Relaxed structures from a DFT study of an adlayer of Cp on Ni-terminated δ-Ni2Si(100) (axes b < a < c)

They can include metastable forms and reference structures, such as a clean host or a free molecule. Learned potentials proposed many of the starting structures, and made any amorphous part.

A slab (C5H5Ni48Si24), relaxed in rev-vdW-DF2 with the first 32 atoms held:
82
Lattice="10.2355 0 0 -0.551 10.2207 0 0 0 25" pbc="T T F"
Ni 0.311 1.679 6
Ni 7.85 4.234 6
Ni 5.154 6.789 6
Ni 2.457 9.344 6
Ni 4.737 0.949 6.646
Ni 2.041 3.504 6.646
Ni 9.58 6.059 6.646
Ni 6.883 8.614 6.646
Si 9.008 0.055 6.872
Si 6.311 2.61 6.872
Si 3.615 5.165 6.872
Si 0.918 7.72 6.872
Si 2.542 1.332 7.232
Si -0.155 3.887 7.232
Si 7.384 6.443 7.232
Si 4.687 8.998 7.232
Ni 8.507 2.226 7.459
Ni 5.81 4.782 7.459
Ni 3.114 7.337 7.459
Ni 0.417 9.892 7.459
Ni 6.777 0.401 8.104
Ni 4.081 2.956 8.104
Ni 1.384 5.511 8.104
Ni 8.923 8.067 8.104
Ni 0.762 2.154 8.508
Ni 8.3 4.709 8.508
Ni 5.604 7.264 8.508
Ni 2.907 9.819 8.508
Ni 9.268 0.329 9.154
Ni 6.571 2.884 9.154
Ni 3.874 5.439 9.154
Ni 1.178 7.994 9.154
Si 7.134 8.88 9.236
Si 4.986 1.233 9.351
Si 2.301 3.778 9.351
Si 9.85 6.323 9.351
Si 8.731 2.476 9.782
Si 6.036 5.021 9.792
Si 3.34 7.575 9.792
Si 0.654 10.129 9.782
Ni 2.775 1.582 9.942
Ni 0.082 4.134 9.942
Ni 7.626 6.686 9.883
Ni 4.918 9.253 9.884
Ni 4.502 3.402 10.542
Ni 1.807 5.956 10.541
Ni 7.153 0.876 10.57
Ni 9.377 8.466 10.569
Ni 7.892 4.277 11.049
Ni 2.5 9.388 11.049
Ni 0.341 1.709 11.053
Ni 5.195 6.832 11.069
Ni 6.873 8.603 11.435
Ni 4.745 0.905 11.601
Ni 2.025 3.487 11.583
Ni 9.536 6.063 11.6
Si 8.978 0.022 11.917
Ni 8.48 2.22 12.245
Ni 5.793 4.749 12.233
Si 7.359 6.457 12.195
Ni 3.082 7.318 12.233
Si 4.704 8.973 12.196
Ni 0.414 9.863 12.243
Si 2.537 1.319 12.271
Si 6.236 2.519 12.267
Si -0.167 3.882 12.271
Si 3.554 5.1 12.294
Si 0.832 7.638 12.266
Ni 4.048 2.919 12.902
Ni 1.349 5.476 12.902
Ni 6.881 0.307 12.998
Ni 8.825 8.163 12.997
C 8.321 0.4 14.627
C 8.842 9.594 14.627
H 8.541 1.448 14.836
H -0.356 9.86 14.841
C 8.23 8.345 14.987
C 6.549 9.956 14.988
C 6.835 8.571 15.147
H 6.19 0.219 15.348
H 8.753 7.457 15.347
H 6.101 7.805 15.396

A slab (C5H5Ni48Si24), relaxed in rev-vdW-DF2 with the first 32 atoms held:
82
Lattice="10.2355 0 0 -0.551 10.2207 0 0 0 25" pbc="T T F"
Ni 0.311 1.679 6
Ni 7.85 4.234 6
Ni 5.154 6.789 6
Ni 2.457 9.344 6
Ni 4.737 0.949 6.646
Ni 2.041 3.504 6.646
Ni 9.58 6.059 6.646
Ni 6.883 8.614 6.646
Si 9.008 0.055 6.872
Si 6.311 2.61 6.872
Si 3.615 5.165 6.872
Si 0.918 7.72 6.872
Si 2.542 1.332 7.232
Si -0.155 3.887 7.232
Si 7.384 6.443 7.232
Si 4.687 8.998 7.232
Ni 8.507 2.226 7.459
Ni 5.81 4.782 7.459
Ni 3.114 7.337 7.459
Ni 0.417 9.892 7.459
Ni 6.777 0.401 8.104
Ni 4.081 2.956 8.104
Ni 1.384 5.511 8.104
Ni 8.923 8.067 8.104
Ni 0.762 2.154 8.508
Ni 8.3 4.709 8.508
Ni 5.604 7.264 8.508
Ni 2.907 9.819 8.508
Ni 9.268 0.329 9.154
Ni 6.571 2.884 9.154
Ni 3.874 5.439 9.154
Ni 1.178 7.994 9.154
Si 9.831 6.324 9.239
Si 4.997 1.223 9.348
Si 2.31 3.766 9.352
Si 7.13 8.897 9.351
Si 8.731 2.465 9.792
Si 6.037 5.019 9.792
Si 3.346 7.574 9.777
Si 0.642 10.137 9.777
Ni 2.779 1.575 9.939
Ni 0.085 4.135 9.89
Ni 7.618 6.695 9.89
Ni 4.918 9.248 9.939
Ni 7.199 0.847 10.54
Ni 4.503 3.401 10.54
Ni 1.841 5.904 10.585
Ni 9.29 8.544 10.585
Ni 0.352 1.721 11.039
Ni 5.193 6.833 11.039
Ni 2.496 9.386 11.049
Ni 7.883 4.269 11.081
Ni 9.573 6.052 11.435
Ni 4.729 0.94 11.58
Ni 1.994 3.493 11.599
Ni 6.874 8.568 11.599
Si 0.907 7.709 11.883
Ni 8.493 2.182 12.24
Si -0.186 3.883 12.192
Ni 5.766 4.766 12.24
Si 7.381 6.412 12.192
Ni 3.112 7.304 12.231
Ni 0.385 9.889 12.231
Si 2.536 1.322 12.272
Si 6.256 2.551 12.299
Si 3.514 5.076 12.252
Si 4.677 8.991 12.272
Si 8.374 10.17 12.251
Ni 6.744 0.364 12.902
Ni 4.045 2.921 12.902
Ni 1.217 5.595 12.989
Ni 9.015 7.905 12.988
C 0.059 5.74 14.749
C 9.22 6.757 14.749
C 1.298 6.433 14.948
C -0.39 8.032 14.947
C 1.018 7.828 15.024
H -0.133 4.718 15.074
H 8.21 6.511 15.074
H 1.761 8.612 15.167
H 2.242 5.98 15.254
H 9.342 8.951 15.253

A slab (C5H5Ni48Si24), relaxed in rev-vdW-DF2 with the first 32 atoms held:
82
Lattice="10.2355 0 0 -0.551 10.2207 0 0 0 25" pbc="T T F"
Ni 0.311 1.679 6
Ni 7.85 4.234 6
Ni 5.154 6.789 6
Ni 2.457 9.344 6
Ni 4.737 0.949 6.646
Ni 2.041 3.504 6.646
Ni 9.58 6.059 6.646
Ni 6.883 8.614 6.646
Si 9.008 0.055 6.872
Si 6.311 2.61 6.872
Si 3.615 5.165 6.872
Si 0.918 7.72 6.872
Si 2.542 1.332 7.232
Si -0.155 3.887 7.232
Si 7.384 6.443 7.232
Si 4.687 8.998 7.232
Ni 8.507 2.226 7.459
Ni 5.81 4.782 7.459
Ni 3.114 7.337 7.459
Ni 0.417 9.892 7.459
Ni 6.777 0.401 8.104
Ni 4.081 2.956 8.104
Ni 1.384 5.511 8.104
Ni 8.923 8.067 8.104
Ni 0.762 2.154 8.508
Ni 8.3 4.709 8.508
Ni 5.604 7.264 8.508
Ni 2.907 9.819 8.508
Ni 9.268 0.329 9.154
Ni 6.571 2.884 9.154
Ni 3.874 5.439 9.154
Ni 1.178 7.994 9.154
Si 2.283 3.761 9.26
Si 5.005 1.212 9.354
Si 9.827 6.339 9.351
Si 7.145 8.89 9.372
Si 6.059 5.05 9.719
Si 3.365 7.598 9.731
Si 8.726 2.481 9.808
Si 0.661 10.126 9.806
Ni 2.788 1.578 9.921
Ni 0.072 4.141 9.925
Ni 7.625 6.693 9.958
Ni 4.925 9.25 9.958
Ni 7.208 0.831 10.534
Ni 9.336 8.515 10.533
Ni 4.618 3.377 10.589
Ni 1.768 6.059 10.553
Ni 5.17 6.805 11.022
Ni 0.336 1.702 11.056
Ni 7.716 4.276 11.131
Ni 2.508 9.237 11.114
Ni 2.006 3.46 11.473
Ni 4.675 0.941 11.598
Ni 9.578 5.996 11.595
Ni 6.851 8.581 11.606
Si 3.573 5.131 11.672
Si 2.503 1.293 12.246
Ni 8.463 2.189 12.228
Si 6.219 2.573 12.21
Si -0.188 3.846 12.25
Ni 0.385 9.84 12.226
Si 7.367 6.407 12.28
Si 0.887 7.619 12.25
Si 4.656 8.979 12.291
Si 8.382 10.192 12.318
Ni 3.16 7.205 12.546
Ni 5.652 4.852 12.584
Ni 6.717 0.384 12.886
Ni 1.471 5.382 12.912
Ni 8.905 8.002 12.886
Ni 3.933 3.03 12.955
C 4.803 5.549 14.457
C 3.478 6.17 14.471
C 4.625 4.132 14.692
C 2.505 5.125 14.68
H 5.692 6.111 14.745
C 3.213 3.86 14.777
H 3.324 7.195 14.829
H 5.408 3.485 15.087
H 2.777 2.971 15.233
H 1.542 5.296 15.18

A slab (C5H5Ni48Si24), relaxed in rev-vdW-DF2 with the first 32 atoms held:
82
Lattice="10.2355 0 0 -0.551 10.2207 0 0 0 25" pbc="T T F"
Ni 0.311 1.679 6
Ni 7.85 4.234 6
Ni 5.154 6.789 6
Ni 2.457 9.344 6
Ni 4.737 0.949 6.646
Ni 2.041 3.504 6.646
Ni 9.58 6.059 6.646
Ni 6.883 8.614 6.646
Si 9.008 0.055 6.872
Si 6.311 2.61 6.872
Si 3.615 5.165 6.872
Si 0.918 7.72 6.872
Si 2.542 1.332 7.232
Si -0.155 3.887 7.232
Si 7.384 6.443 7.232
Si 4.687 8.998 7.232
Ni 8.507 2.226 7.459
Ni 5.81 4.782 7.459
Ni 3.114 7.337 7.459
Ni 0.417 9.892 7.459
Ni 6.777 0.401 8.104
Ni 4.081 2.956 8.104
Ni 1.384 5.511 8.104
Ni 8.923 8.067 8.104
Ni 0.762 2.154 8.508
Ni 8.3 4.709 8.508
Ni 5.604 7.264 8.508
Ni 2.907 9.819 8.508
Ni 9.268 0.329 9.154
Ni 6.571 2.884 9.154
Ni 3.874 5.439 9.154
Ni 1.178 7.994 9.154
Si 7.125 8.872 9.259
Si 4.984 1.229 9.35
Si 2.303 3.779 9.372
Si 9.848 6.322 9.352
Si 8.758 2.488 9.731
Si 0.665 10.159 9.72
Si 6.054 5.016 9.806
Si 3.333 7.591 9.807
Ni 7.63 6.688 9.92
Ni 4.915 9.252 9.925
Ni 2.782 1.582 9.957
Ni 0.082 4.139 9.958
Ni 4.494 3.404 10.533
Ni 1.815 5.941 10.534
Ni 7.161 0.949 10.554
Ni 9.459 8.486 10.589
Ni 0.328 1.697 11.022
Ni 7.9 4.126 11.115
Ni 5.179 6.813 11.056
Ni 2.326 9.386 11.129
Ni 6.849 8.57 11.472
Ni 4.736 0.886 11.595
Ni 2.009 3.471 11.606
Ni 9.517 6.051 11.597
Si 8.966 0.022 11.673
Ni 5.778 4.73 12.227
Si 7.346 6.403 12.245
Ni 3.07 7.299 12.228
Si 0.826 7.682 12.209
Si 4.654 8.957 12.249
Si 2.525 1.296 12.28
Si 6.28 2.509 12.252
Si -0.186 3.868 12.29
Si 3.539 5.081 12.319
Ni 8.553 2.095 12.545
Ni 0.261 9.96 12.576
Ni 6.862 0.272 12.912
Ni 4.063 2.892 12.886
Ni 1.323 5.494 12.886
Ni 8.776 8.139 12.956
C 10.194 0.41 14.457
C 8.875 1.043 14.472
C 7.892 0.009 14.681
H 0.852 0.965 14.747
C 9.451 9.216 14.699
H 8.73 2.073 14.82
C 8.038 8.957 14.782
H -0.006 8.562 15.093
H 6.929 0.189 15.179
H 7.591 8.071 15.232

A slab (C5H5Ni48Si24), relaxed in rev-vdW-DF2 with the first 32 atoms held:
82
Lattice="10.2355 0 0 -0.551 10.2207 0 0 0 25" pbc="T T F"
Ni 0.311 1.679 6
Ni 7.85 4.234 6
Ni 5.154 6.789 6
Ni 2.457 9.344 6
Ni 4.737 0.949 6.646
Ni 2.041 3.504 6.646
Ni 9.58 6.059 6.646
Ni 6.883 8.614 6.646
Si 9.008 0.055 6.872
Si 6.311 2.61 6.872
Si 3.615 5.165 6.872
Si 0.918 7.72 6.872
Si 2.542 1.332 7.232
Si -0.155 3.887 7.232
Si 7.384 6.443 7.232
Si 4.687 8.998 7.232
Ni 8.507 2.226 7.459
Ni 5.81 4.782 7.459
Ni 3.114 7.337 7.459
Ni 0.417 9.892 7.459
Ni 6.777 0.401 8.104
Ni 4.081 2.956 8.104
Ni 1.384 5.511 8.104
Ni 8.923 8.067 8.104
Ni 0.762 2.154 8.508
Ni 8.3 4.709 8.508
Ni 5.604 7.264 8.508
Ni 2.907 9.819 8.508
Ni 9.268 0.329 9.154
Ni 6.571 2.884 9.154
Ni 3.874 5.439 9.154
Ni 1.178 7.994 9.154
Si 2.283 3.761 9.26
Si 5.005 1.212 9.353
Si 9.827 6.339 9.35
Si 7.145 8.89 9.371
Si 6.059 5.049 9.72
Si 3.365 7.598 9.732
Si 8.727 2.481 9.807
Si 0.661 10.127 9.806
Ni 2.787 1.578 9.921
Ni 0.072 4.141 9.925
Ni 7.625 6.693 9.957
Ni 4.925 9.25 9.958
Ni 7.208 0.831 10.534
Ni 9.337 8.515 10.533
Ni 4.618 3.377 10.589
Ni 1.768 6.059 10.553
Ni 5.172 6.806 11.022
Ni 0.336 1.702 11.056
Ni 7.72 4.276 11.128
Ni 2.508 9.238 11.113
Ni 2.006 3.46 11.474
Ni 4.675 0.942 11.598
Ni 9.579 5.997 11.595
Ni 6.852 8.582 11.605
Si 3.573 5.131 11.674
Si 2.503 1.295 12.246
Ni 8.463 2.19 12.228
Si 6.219 2.572 12.209
Si -0.187 3.847 12.25
Ni 0.386 9.84 12.226
Si 7.368 6.407 12.28
Si 0.887 7.619 12.251
Si 4.657 8.98 12.289
Si 8.383 10.193 12.317
Ni 3.162 7.207 12.543
Ni 5.657 4.849 12.579
Ni 6.718 0.384 12.885
Ni 1.47 5.384 12.912
Ni 8.906 8.004 12.886
Ni 3.932 3.032 12.955
C 4.824 5.528 14.46
C 3.512 6.174 14.472
C 4.617 4.115 14.697
C 2.518 5.15 14.678
C 3.201 3.871 14.778
H 5.724 6.07 14.756
H 3.376 7.206 14.819
H 5.387 3.451 15.091
H 2.742 2.989 15.225
H 1.555 5.342 15.171

A slab (C10H10Ni48Si24), relaxed in rev-vdW-DF2 with the first 32 atoms held:
92
Lattice="10.2355 0 0 -0.551 10.2207 0 0 0 25" pbc="T T F"
Ni 0.311 1.679 6
Ni 7.85 4.234 6
Ni 5.154 6.789 6
Ni 2.457 9.344 6
Ni 4.737 0.949 6.646
Ni 2.041 3.504 6.646
Ni 9.58 6.059 6.646
Ni 6.883 8.614 6.646
Si 9.008 0.055 6.872
Si 6.311 2.61 6.872
Si 3.615 5.165 6.872
Si 0.918 7.72 6.872
Si 2.542 1.332 7.232
Si -0.155 3.887 7.232
Si 7.384 6.443 7.232
Si 4.687 8.998 7.232
Ni 8.507 2.226 7.459
Ni 5.81 4.782 7.459
Ni 3.114 7.337 7.459
Ni 0.417 9.892 7.459
Ni 6.777 0.401 8.104
Ni 4.081 2.956 8.104
Ni 1.384 5.511 8.104
Ni 8.923 8.067 8.104
Ni 0.762 2.154 8.508
Ni 8.3 4.709 8.508
Ni 5.604 7.264 8.508
Ni 2.907 9.819 8.508
Ni 9.268 0.329 9.154
Ni 6.571 2.884 9.154
Ni 3.874 5.439 9.154
Ni 1.178 7.994 9.154
Si 2.293 3.77 9.244
Si 7.135 8.88 9.244
Si 4.997 1.222 9.349
Si 9.839 6.333 9.349
Si 8.734 2.476 9.782
Si 6.048 5.021 9.782
Si 3.34 7.587 9.782
Si 0.654 10.132 9.782
Ni 2.784 1.58 9.894
Ni 0.08 4.143 9.894
Ni 7.626 6.691 9.894
Ni 4.922 9.253 9.894
Ni 7.16 0.875 10.575
Ni 4.534 3.364 10.575
Ni 1.766 5.986 10.575
Ni 9.376 8.474 10.575
Ni 7.907 4.294 11.05
Ni 2.514 9.405 11.049
Ni 0.353 1.722 11.08
Ni 5.195 6.833 11.08
Ni 2.04 3.503 11.448
Ni 6.883 8.614 11.448
Ni 4.735 0.946 11.62
Ni 9.577 6.057 11.619
Si 8.985 0.031 11.947
Si 3.592 5.141 11.947
Si 2.542 1.358 12.206
Ni 8.484 2.239 12.244
Si -0.129 3.889 12.206
Ni 5.825 4.759 12.244
Si 7.384 6.468 12.206
Ni 3.09 7.35 12.244
Si 4.713 8.999 12.206
Ni 0.431 9.87 12.244
Si 6.231 2.526 12.258
Si 0.838 7.636 12.258
Ni 6.884 0.328 13.008
Ni 4.002 3.058 13.008
Ni 1.49 5.438 13.008
Ni 8.844 8.169 13.008
C 8.292 0.377 14.654
C 3.976 4.468 14.654
C 2.899 5.488 14.654
C 8.818 9.578 14.654
H 8.504 1.426 14.869
H 5.012 4.736 14.869
H 3.111 6.537 14.869
H -0.381 9.846 14.869
C 3.369 3.215 15.007
C 1.681 4.815 15.007
C 8.211 8.325 15.007
C 6.523 9.924 15.007
C 1.974 3.433 15.173
C 6.816 8.543 15.173
H 6.157 0.183 15.357
H 3.898 2.326 15.358
H 1.243 2.662 15.416
H 0.765 5.295 15.357
H 8.74 7.436 15.358
H 6.085 7.772 15.416

A slab (C10H10Ni48Si24), relaxed in rev-vdW-DF2 with the first 32 atoms held:
92
Lattice="10.2355 0 0 -0.551 10.2207 0 0 0 25" pbc="T T F"
Ni 0.311 1.679 6
Ni 7.85 4.234 6
Ni 5.154 6.789 6
Ni 2.457 9.344 6
Ni 4.737 0.949 6.646
Ni 2.041 3.504 6.646
Ni 9.58 6.059 6.646
Ni 6.883 8.614 6.646
Si 9.008 0.055 6.872
Si 6.311 2.61 6.872
Si 3.615 5.165 6.872
Si 0.918 7.72 6.872
Si 2.542 1.332 7.232
Si -0.155 3.887 7.232
Si 7.384 6.443 7.232
Si 4.687 8.998 7.232
Ni 8.507 2.226 7.459
Ni 5.81 4.782 7.459
Ni 3.114 7.337 7.459
Ni 0.417 9.892 7.459
Ni 6.777 0.401 8.104
Ni 4.081 2.956 8.104
Ni 1.384 5.511 8.104
Ni 8.923 8.067 8.104
Ni 0.762 2.154 8.508
Ni 8.3 4.709 8.508
Ni 5.604 7.264 8.508
Ni 2.907 9.819 8.508
Ni 9.268 0.329 9.154
Ni 6.571 2.884 9.154
Ni 3.874 5.439 9.154
Ni 1.178 7.994 9.154
Si 2.291 3.768 9.243
Si 7.134 8.879 9.243
Si 4.993 1.219 9.345
Si 9.835 6.329 9.345
Si 8.735 2.472 9.773
Si 6.043 5.023 9.773
Si 3.342 7.582 9.773
Si 0.65 10.133 9.773
Ni 2.78 1.583 9.899
Ni 0.083 4.139 9.899
Ni 7.622 6.694 9.899
Ni 4.925 9.249 9.899
Ni 7.154 0.879 10.587
Ni 4.538 3.359 10.587
Ni 1.761 5.99 10.587
Ni 9.38 8.469 10.587
Ni 7.898 4.284 11.036
Ni 2.505 9.395 11.036
Ni 0.359 1.729 11.086
Ni 5.201 6.84 11.086
Ni 2.049 3.513 11.443
Ni 6.891 8.624 11.443
Ni 4.722 0.933 11.613
Ni 9.564 6.043 11.613
Si 9.007 0.054 11.901
Si 3.613 5.164 11.901
Si 2.535 1.336 12.203
Ni 8.471 2.234 12.246
Si 6.221 2.515 12.203
Si -0.152 3.881 12.202
Ni 5.82 4.747 12.246
Si 7.377 6.446 12.202
Ni 3.078 7.344 12.246
Si 0.828 7.626 12.202
Si 4.69 8.991 12.202
Ni 0.427 9.858 12.246
Ni 6.869 0.256 12.995
Ni 3.931 3.042 12.995
Ni 1.475 5.367 12.995
Ni 8.774 8.152 12.995
C 2.776 3.203 14.746
C 1.697 4.218 14.745
C 7.617 8.312 14.746
C 6.538 9.328 14.745
C 9.118 0.182 15.045
C 7.711 0.382 14.959
C 4.011 3.902 14.957
C 3.725 5.294 15.044
C 2.318 5.494 14.958
C 8.852 9.011 14.958
H 2.587 2.182 15.08
H 0.689 3.967 15.076
H 7.428 7.291 15.079
H 5.53 9.076 15.075
H 9.858 0.968 15.192
H 4.465 6.081 15.191
H 7.202 1.299 15.261
H 4.957 3.451 15.26
H 1.809 6.41 15.261
H -0.437 8.559 15.26

A slab (C10H10Ni48Si24), relaxed in rev-vdW-DF2 with the first 32 atoms held:
92
Lattice="10.2355 0 0 -0.551 10.2207 0 0 0 25" pbc="T T F"
Ni 0.311 1.679 6
Ni 7.85 4.234 6
Ni 5.154 6.789 6
Ni 2.457 9.344 6
Ni 4.737 0.949 6.646
Ni 2.041 3.504 6.646
Ni 9.58 6.059 6.646
Ni 6.883 8.614 6.646
Si 9.008 0.055 6.872
Si 6.311 2.61 6.872
Si 3.615 5.165 6.872
Si 0.918 7.72 6.872
Si 2.542 1.332 7.232
Si -0.155 3.887 7.232
Si 7.384 6.443 7.232
Si 4.687 8.998 7.232
Ni 8.507 2.226 7.459
Ni 5.81 4.782 7.459
Ni 3.114 7.337 7.459
Ni 0.417 9.892 7.459
Ni 6.777 0.401 8.104
Ni 4.081 2.956 8.104
Ni 1.384 5.511 8.104
Ni 8.923 8.067 8.104
Ni 0.762 2.154 8.508
Ni 8.3 4.709 8.508
Ni 5.604 7.264 8.508
Ni 2.907 9.819 8.508
Ni 9.268 0.329 9.154
Ni 6.571 2.884 9.154
Ni 3.874 5.439 9.154
Ni 1.178 7.994 9.154
Si 4.978 1.214 9.263
Si 9.837 6.321 9.252
Si 7.138 8.887 9.326
Si 2.295 3.769 9.358
Si 8.752 2.49 9.715
Si 6.045 5.032 9.775
Si 3.352 7.58 9.775
Si 0.64 10.15 9.791
Ni 2.764 1.578 9.946
Ni 0.089 4.134 9.918
Ni 7.626 6.698 9.888
Ni 4.936 9.259 9.909
Ni 7.293 0.847 10.607
Ni 4.45 3.446 10.55
Ni 1.845 5.901 10.585
Ni 9.312 8.527 10.577
Ni 5.215 6.843 11.029
Ni 0.2 1.72 11.114
Ni 7.905 4.238 11.067
Ni 2.507 9.385 11.078
Ni 4.747 0.93 11.475
Ni 9.575 6.049 11.45
Ni 2.009 3.456 11.63
Ni 6.894 8.609 11.585
Si 6.298 2.603 11.801
Si 0.919 7.703 11.891
Si 8.945 0.011 12.161
Si -0.189 3.861 12.22
Si 3.519 5.047 12.227
Si 7.388 6.441 12.187
Ni 3.127 7.282 12.228
Si 4.689 8.967 12.225
Ni 0.396 9.885 12.243
Si 2.553 1.315 12.278
Ni 5.79 4.787 12.258
Ni 8.403 2.244 12.622
Ni 4.196 2.86 12.933
Ni 6.669 0.407 12.965
Ni 1.227 5.583 12.99
Ni 9.013 7.927 12.98
C 5.244 2.41 14.749
C 7.57 2.484 14.662
C 6.368 3.27 14.707
H 6.333 4.36 14.75
C 0.079 5.781 14.742
C 9.23 6.79 14.738
C 5.748 1.038 14.831
C 7.168 1.094 14.847
C 1.312 6.488 14.94
C -0.39 8.07 14.937
H 8.546 2.873 14.962
C 1.019 7.878 15.018
H 4.252 2.71 15.12
H -0.102 4.764 15.094
H 8.224 6.536 15.075
H 5.144 0.191 15.153
H 7.831 0.312 15.219
H 2.262 6.044 15.239
H 1.754 8.671 15.153
H 9.336 8.987 15.239

A slab (C10H10Ni48Si24), relaxed in rev-vdW-DF2 with the first 32 atoms held:
92
Lattice="10.2355 0 0 -0.551 10.2207 0 0 0 25" pbc="T T F"
Ni 0.311 1.679 6
Ni 7.85 4.234 6
Ni 5.154 6.789 6
Ni 2.457 9.344 6
Ni 4.737 0.949 6.646
Ni 2.041 3.504 6.646
Ni 9.58 6.059 6.646
Ni 6.883 8.614 6.646
Si 9.008 0.055 6.872
Si 6.311 2.61 6.872
Si 3.615 5.165 6.872
Si 0.918 7.72 6.872
Si 2.542 1.332 7.232
Si -0.155 3.887 7.232
Si 7.384 6.443 7.232
Si 4.687 8.998 7.232
Ni 8.507 2.226 7.459
Ni 5.81 4.782 7.459
Ni 3.114 7.337 7.459
Ni 0.417 9.892 7.459
Ni 6.777 0.401 8.104
Ni 4.081 2.956 8.104
Ni 1.384 5.511 8.104
Ni 8.923 8.067 8.104
Ni 0.762 2.154 8.508
Ni 8.3 4.709 8.508
Ni 5.604 7.264 8.508
Ni 2.907 9.819 8.508
Ni 9.268 0.329 9.154
Ni 6.571 2.884 9.154
Ni 3.874 5.439 9.154
Ni 1.178 7.994 9.154
Si 2.292 3.769 9.244
Si 7.134 8.88 9.244
Si 4.994 1.221 9.348
Si 9.838 6.33 9.347
Si 8.734 2.472 9.775
Si 6.047 5.022 9.78
Si 3.341 7.586 9.78
Si 0.65 10.132 9.775
Ni 2.781 1.58 9.894
Ni 0.08 4.139 9.894
Ni 7.625 6.693 9.9
Ni 4.925 9.252 9.9
Ni 7.152 0.881 10.59
Ni 4.535 3.365 10.573
Ni 1.769 5.987 10.572
Ni 9.382 8.466 10.59
Ni 7.903 4.286 11.043
Ni 2.506 9.399 11.044
Ni 0.362 1.733 11.073
Ni 5.187 6.825 11.092
Ni 2.046 3.51 11.449
Ni 6.885 8.616 11.442
Ni 4.72 0.945 11.617
Ni 9.577 6.041 11.616
Si 9.005 0.052 11.896
Si 3.592 5.141 11.947
Si 2.537 1.363 12.212
Ni 8.482 2.236 12.238
Si 6.229 2.514 12.234
Si -0.124 3.885 12.212
Si 7.378 6.441 12.198
Si 0.827 7.634 12.232
Si 4.687 8.992 12.199
Ni 0.427 9.868 12.238
Ni 5.823 4.747 12.261
Ni 3.079 7.347 12.262
Ni 6.873 0.252 12.994
Ni 4.004 3.053 13.007
Ni 1.484 5.442 13.007
Ni 8.768 8.152 12.994
C 4.015 4.507 14.614
C 2.941 5.533 14.612
C 7.596 8.291 14.742
C 6.526 9.315 14.743
H 5.053 4.78 14.819
H 3.165 6.583 14.814
C 7.708 0.363 14.966
C 3.409 3.264 15.009
C 1.727 4.873 15.009
C 8.836 8.977 14.966
C 9.112 0.15 15.059
H 7.394 7.269 15.062
H 5.514 9.069 15.068
H 9.859 0.929 15.207
C 2.021 3.496 15.202
H 7.206 1.284 15.267
H -0.458 8.515 15.268
H 3.941 2.382 15.372
H 0.822 5.364 15.371
H 1.294 2.736 15.49

A slab (C15H15Ni48Si24), relaxed in rev-vdW-DF2 with the first 32 atoms held:
102
Lattice="10.2355 0 0 -0.551 10.2207 0 0 0 25" pbc="T T F"
Ni 0.311 1.679 6
Ni 7.85 4.234 6
Ni 5.154 6.789 6
Ni 2.457 9.344 6
Ni 4.737 0.949 6.646
Ni 2.041 3.504 6.646
Ni 9.58 6.059 6.646
Ni 6.883 8.614 6.646
Si 9.008 0.055 6.872
Si 6.311 2.61 6.872
Si 3.615 5.165 6.872
Si 0.918 7.72 6.872
Si 2.542 1.332 7.232
Si -0.155 3.887 7.232
Si 7.384 6.443 7.232
Si 4.687 8.998 7.232
Ni 8.507 2.226 7.459
Ni 5.81 4.782 7.459
Ni 3.114 7.337 7.459
Ni 0.417 9.892 7.459
Ni 6.777 0.401 8.104
Ni 4.081 2.956 8.104
Ni 1.384 5.511 8.104
Ni 8.923 8.067 8.104
Ni 0.762 2.154 8.508
Ni 8.3 4.709 8.508
Ni 5.604 7.264 8.508
Ni 2.907 9.819 8.508
Ni 9.268 0.329 9.154
Ni 6.571 2.884 9.154
Ni 3.874 5.439 9.154
Ni 1.178 7.994 9.154
Si 4.993 1.214 9.24
Si 2.292 3.784 9.329
Si 9.826 6.331 9.337
Si 7.146 8.874 9.334
Si 3.363 7.59 9.725
Si 8.749 2.481 9.781
Si 6.035 5.034 9.772
Si 0.647 10.13 9.786
Ni 2.767 1.58 9.866
Ni 0.101 4.156 9.94
Ni 4.93 9.244 9.877
Ni 7.61 6.688 9.974
Ni 4.455 3.376 10.537
Ni 7.22 0.805 10.561
Ni 1.866 6.015 10.613
Ni 9.305 8.516 10.563
Ni 0.368 1.751 11.04
Ni 7.913 4.296 11.066
Ni 5.096 6.841 11.085
Ni 2.509 9.271 11.091
Ni 4.701 0.901 11.428
Ni 2.052 3.486 11.574
Ni 9.588 6.061 11.579
Ni 6.849 8.589 11.577
Si 6.272 2.548 11.961
Ni 5.78 4.745 12.135
Si 0.907 7.68 12.088
Si 2.551 1.303 12.171
Ni 8.511 2.212 12.217
Si 3.563 5.108 12.155
Si 4.672 8.985 12.188
Ni 0.394 9.896 12.186
Si 8.37 10.212 12.191
Si -0.147 3.908 12.282
Si 7.383 6.411 12.353
Ni 3.14 7.329 12.701
Ni 6.681 0.477 12.978
Ni 4.163 2.853 12.955
Ni 1.396 5.497 12.995
Ni 8.961 8.076 12.954
H 6.152 6.936 14.34
C 7.228 6.74 14.423
C 6.479 1.739 14.699
C 5.342 2.69 14.689
C 2.376 7.346 14.682
H 1.803 8.275 14.674
C 4.156 1.921 14.941
C 1.761 6.04 14.937
C 8.111 7.853 14.87
H 7.81 8.902 14.873
C 5.938 0.439 14.973
H 7.49 2.053 14.967
H 5.458 3.731 14.984
H 7.324 4.558 14.976
C 4.524 0.563 15.085
C 7.702 5.566 15.128
C 3.749 7.236 15.053
H 4.45 8.064 15.12
H 3.18 2.316 15.22
H 0.7 5.923 15.16
H 5.957 9.801 15.335
H 3.28 9.97 15.286
C 2.781 5.212 15.502
C 3.977 5.926 15.555
H 2.627 4.192 15.846
C 9.028 7.31 15.779
H 4.932 5.56 15.927
C 8.782 5.915 15.917
H 9.792 7.874 16.313
H 9.36 5.229 16.536
